Relaxed point defects in TaHf3NC3 (Pm-3m)

Each is one defect in a periodic cell, named by the atoms that it adds and removes. Nearby atoms may have rearranged, and its site needn't be the most stable one. Unless it was free, the lattice is the bulk crystal's, which may come from another functional.

Cu in place of one Hf atom (C27CuHf26N9Ta9), relaxed in r2SCAN:
72
Lattice="0 9.1211 4.5605 9.1211 -4.5605 0 4.5605 0 -9.1211" pbc="T T T"
Ta 4.562 0.058 -9.071
Hf 9.069 -2.28 -6.846
N 11.277 -2.28 -6.844
C 4.557 -0.033 -6.842
Hf 6.81 0.047 -6.842
C 9.121 0 -6.841
Hf 11.433 -0.047 -6.84
Cu 4.561 2.28 -6.841
N 6.966 2.28 -6.837
C 11.404 -4.552 -4.571
C 9.115 -2.28 -4.563
Hf 11.423 -2.281 -4.613
C 6.83 0.009 -4.569
Ta 9.123 0.001 -4.591
C 11.41 -0.01 -4.571
Ta 4.562 0.05 -4.605
Hf 6.825 2.28 -4.603
C 9.127 2.28 -4.556
Hf 11.423 2.28 -4.554
Ta 4.559 4.502 -4.611
C 6.833 4.55 -4.569
Ta 9.121 4.561 -4.561
C 11.409 4.571 -4.552
C 4.561 6.841 -4.561
Hf 6.819 6.841 -4.567
C 4.559 2.276 -4.53
N 6.839 -2.274 -2.28
Hf 9.122 -2.274 -2.303
Hf 2.283 0.028 -2.281
C 4.56 0 -2.28
Hf 6.841 0 -2.28
C 9.122 0 -2.28
N 2.28 2.28 -2.28
Hf 4.56 2.274 -2.257
N 6.843 2.274 -2.281
Hf 9.128 2.271 -2.279
N 11.398 2.277 -2.283
Hf 2.278 4.532 -2.279
Hf 6.825 4.535 -2.288
C 4.558 4.552 -2.276
C 9.116 4.556 -2.281
Hf 11.421 4.6 -2.28
Hf 4.552 6.812 -2.284
N 6.821 6.84 -2.286
Hf 6.857 -2.28 0.043
C 9.122 -2.276 -0.031
Ta 9.12 -0.05 0.045
C 2.272 0.01 0.01
Ta 4.559 -0.001 0.03
C 6.851 -0.009 0.008
C 4.567 2.28 0.002
Hf 6.862 2.273 0.014
C 9.125 2.285 0.001
Ta 4.561 4.541 0.022
C 2.277 4.552 0.01
C 6.841 4.561 0
Ta 9.12 4.58 -0.022
Hf 2.28 6.841 0
C 4.556 6.836 -0.001
Hf 6.82 6.848 -0.014
Hf 2.259 2.281 0.052
C 9.124 0.033 2.281
Hf 4.613 2.28 2.286
N 6.86 2.281 2.286
Hf 9.13 2.309 2.284
Hf 2.26 4.521 2.28
C 4.565 4.565 2.281
Hf 6.857 4.586 2.288
C 9.123 4.569 2.276
N 2.283 6.844 2.283
Hf 4.554 6.85 2.279
C 4.554 6.841 4.556

Cu in place of one Ta atom (C27CuHf27N9Ta8), relaxed in r2SCAN:
72
Lattice="0 9.1211 4.5605 9.1211 -4.5605 0 4.5605 0 -9.1211" pbc="T T T"
Hf 9.122 -2.278 -6.857
Hf 6.813 -0.003 -6.867
Hf 4.559 2.245 -6.87
N 11.409 -2.288 -6.848
C 9.127 0.001 -6.832
Hf 11.417 -0.001 -6.838
N 6.835 2.272 -6.844
C 4.561 -0.004 -6.732
Hf 6.841 -2.28 -4.561
C 9.12 -2.271 -4.566
Hf 11.399 -2.296 -4.562
C 2.28 0 -4.561
C 6.846 -0.004 -4.555
Ta 9.127 -0.006 -4.567
C 11.392 -0.006 -4.56
C 4.558 2.272 -4.555
Hf 6.831 2.265 -4.566
C 9.116 2.275 -4.565
Hf 11.428 2.308 -4.563
Ta 4.553 4.532 -4.571
C 6.833 4.555 -4.564
Ta 9.092 4.571 -4.568
C 11.292 4.56 -4.565
C 4.556 6.732 -4.56
Hf 6.805 6.87 -4.562
Ta 4.55 -0.008 -4.532
N 6.85 -2.284 -2.275
Hf 9.124 -2.306 -2.253
C 4.566 -0.003 -2.272
Hf 6.856 -0.005 -2.27
C 9.125 0.005 -2.286
N 2.277 2.275 -2.272
Hf 4.555 2.27 -2.265
N 6.841 2.28 -2.28
Hf 9.126 2.29 -2.295
N 11.405 2.286 -2.289
Hf 2.28 4.561 -2.28
C 4.556 4.555 -2.275
Hf 6.826 4.566 -2.29
C 9.115 4.564 -2.288
Hf 11.43 4.562 -2.316
N 6.832 6.844 -2.286
Hf 4.558 6.867 -2.308
Hf 2.251 -0.001 -2.245
C 4.561 -2.28 0
Hf 6.876 -2.309 0.001
C 9.125 -2.171 -0.001
Cu 0 0 0
C 2.389 0.001 0.004
Ta 4.589 -0.01 0.008
C 6.849 0.006 0.003
Ta 9.129 0.029 0.01
Hf 2.254 2.253 0.003
C 4.566 2.286 0.004
Hf 6.851 2.295 0.005
C 9.124 2.288 -0.006
C 2.289 4.566 -0.001
Ta 4.555 4.567 0.006
C 6.835 4.565 -0.005
Ta 9.131 4.568 -0.029
C 4.561 6.832 0.006
Hf 2.283 6.857 0.001
C 9.12 4.565 2.171
Hf 4.561 2.28 2.28
N 6.846 2.289 2.284
Hf 9.122 2.316 2.309
C 0 4.561 2.28
Hf 2.265 4.562 2.278
C 4.555 4.56 2.271
Hf 6.868 4.563 2.306
N 2.273 6.848 2.288
Hf 4.559 6.838 2.296

Cu in place of one C atom (C26CuHf27N9Ta9), relaxed in r2SCAN:
72
Lattice="0 9.1211 4.5605 9.1211 -4.5605 0 4.5605 0 -9.1211" pbc="T T T"
Hf 9.108 -2.272 -6.849
N 11.399 -2.28 -6.841
C 4.551 -0.002 -6.834
C 9.134 0.001 -6.83
Hf 11.404 -0.005 -6.824
Hf 4.573 2.267 -6.85
N 6.843 2.292 -6.824
Hf 6.837 -0.003 -6.7
C 9.121 -2.28 -4.561
Hf 11.411 -2.267 -4.571
Ta 4.561 0 -4.561
Ta 9.141 -0.008 -4.565
C 11.399 0 -4.561
C 4.559 2.281 -4.56
Hf 6.838 2.298 -4.553
C 9.121 2.277 -4.558
Hf 11.4 2.263 -4.563
C 6.839 4.541 -4.557
Ta 4.536 4.558 -4.568
Ta 9.149 4.565 -4.562
C 11.367 4.556 -4.561
Ta 13.518 4.563 -4.568
Hf 6.835 6.698 -4.562
C 4.549 6.83 -4.56
C 9.13 6.828 -4.559
C 6.851 -0.002 -4.543
Hf 2.284 0.003 -2.421
N 6.843 -2.281 -2.28
Hf 9.134 -2.288 -2.272
C 4.57 0.002 -2.287
Hf 6.842 -0.001 -2.3
C 9.123 0.004 -2.278
Hf 11.405 0.008 -2.29
N 2.278 2.298 -2.299
Hf 4.551 2.271 -2.271
N 6.85 2.278 -2.276
Hf 9.121 2.28 -2.28
N 11.393 2.282 -2.285
C 4.561 4.561 -2.28
Hf 6.837 4.553 -2.271
C 9.119 4.557 -2.283
Hf 11.4 4.562 -2.26
N 6.843 6.823 -2.262
Hf 4.57 6.851 -2.289
Hf 6.841 -2.28 0
C 9.112 -2.268 -0.002
Cu 2.28 0 0
Ta 4.724 -0.002 0.008
C 6.875 0.004 0.001
Ta 9.093 -0.004 0.001
C 4.572 2.291 -0.001
Hf 6.842 2.297 0.002
C 9.121 2.283 -0.003
Hf 2.286 2.423 0.002
C 2.282 4.58 -0.004
Ta 4.585 4.563 0.008
C 6.843 4.561 0
Ta 9.101 4.569 0.005
C 11.391 4.562 -0.018
Hf 2.283 6.823 -0.007
C 4.562 6.84 -0.001
Hf 6.831 6.828 0.01
Hf 4.551 2.269 2.272
N 6.841 2.28 2.28
Hf 9.13 2.291 2.288
C 0 4.56 2.281
Hf 2.28 4.561 2.28
C 4.561 4.561 2.28
Hf 6.838 4.566 2.264
C 9.108 4.559 2.27
N 2.278 6.829 2.263
Hf 4.548 6.854 2.289

Cu in place of one N atom (C27CuHf27N8Ta9), relaxed in r2SCAN:
72
Lattice="0 9.1211 4.5605 9.1211 -4.5605 0 4.5605 0 -9.1211" pbc="T T T"
Ta 4.578 0.017 -9.104
Hf 9.132 -2.285 -6.846
N 11.369 -2.285 -6.842
Hf 6.838 -0.138 -6.84
C 4.54 -0.02 -6.837
C 9.137 -0.021 -6.84
Hf 11.401 0 -6.841
Hf 4.423 2.279 -6.843
Cu 6.841 2.28 -6.841
C 9.118 -2.291 -4.562
Ta 4.577 0.018 -4.578
Ta 9.104 0.017 -4.578
C 11.398 0.001 -4.561
Ta 4.579 4.542 -4.579
Ta 9.103 4.543 -4.577
C 11.401 4.561 -4.561
C 4.561 6.844 -4.559
Hf 6.841 6.841 -4.561
Hf 11.396 -2.275 -4.55
C 6.844 -0.021 -4.54
C 4.54 2.279 -4.545
C 9.141 2.284 -4.54
Hf 11.41 2.28 -4.547
C 6.842 4.576 -4.54
Hf 6.842 2.278 -4.423
N 6.84 -2.28 -2.28
Hf 9.106 -2.272 -2.284
Hf 2.285 -0.011 -2.285
C 4.562 0 -2.284
Hf 6.84 -0.014 -2.272
C 9.121 0 -2.28
Hf 11.402 0.014 -2.289
N 2.275 2.282 -2.313
Hf 4.561 2.28 -2.28
Hf 9.136 2.272 -2.277
N 11.402 2.28 -2.281
Hf 11.398 4.546 -2.288
C 4.559 4.561 -2.277
Hf 6.836 4.572 -2.275
C 9.119 4.557 -2.27
Hf 4.547 6.832 -2.281
N 6.839 6.808 -2.275
N 6.846 2.279 -2.248
Hf 2.279 2.283 -0.138
Hf 6.832 -2.28 -0.014
C 9.101 -2.284 -0.021
C 2.279 -0.016 -0.021
Ta 4.542 0.018 0.018
C 6.844 -0.001 0
Ta 9.138 -0.017 0.018
C 4.581 2.281 -0.016
Hf 6.846 2.275 -0.011
C 9.125 2.291 0.002
Ta 4.544 4.543 0.017
C 2.277 4.581 -0.02
C 6.851 4.559 0.003
Ta 9.121 4.561 0
C 11.391 4.562 -0.003
Hf 2.288 6.844 -0.015
C 4.561 6.841 0
Hf 6.833 6.837 0.015
C 9.105 0.021 2.279
Hf 4.699 2.281 2.283
N 6.873 2.285 2.282
Hf 9.11 2.285 2.285
C 4.581 4.581 2.277
Hf 6.844 4.575 2.288
C 9.123 4.564 2.27
Hf 2.283 4.699 2.279
Hf 4.574 6.849 2.281
N 2.282 6.873 2.275
C 4.561 6.838 4.559
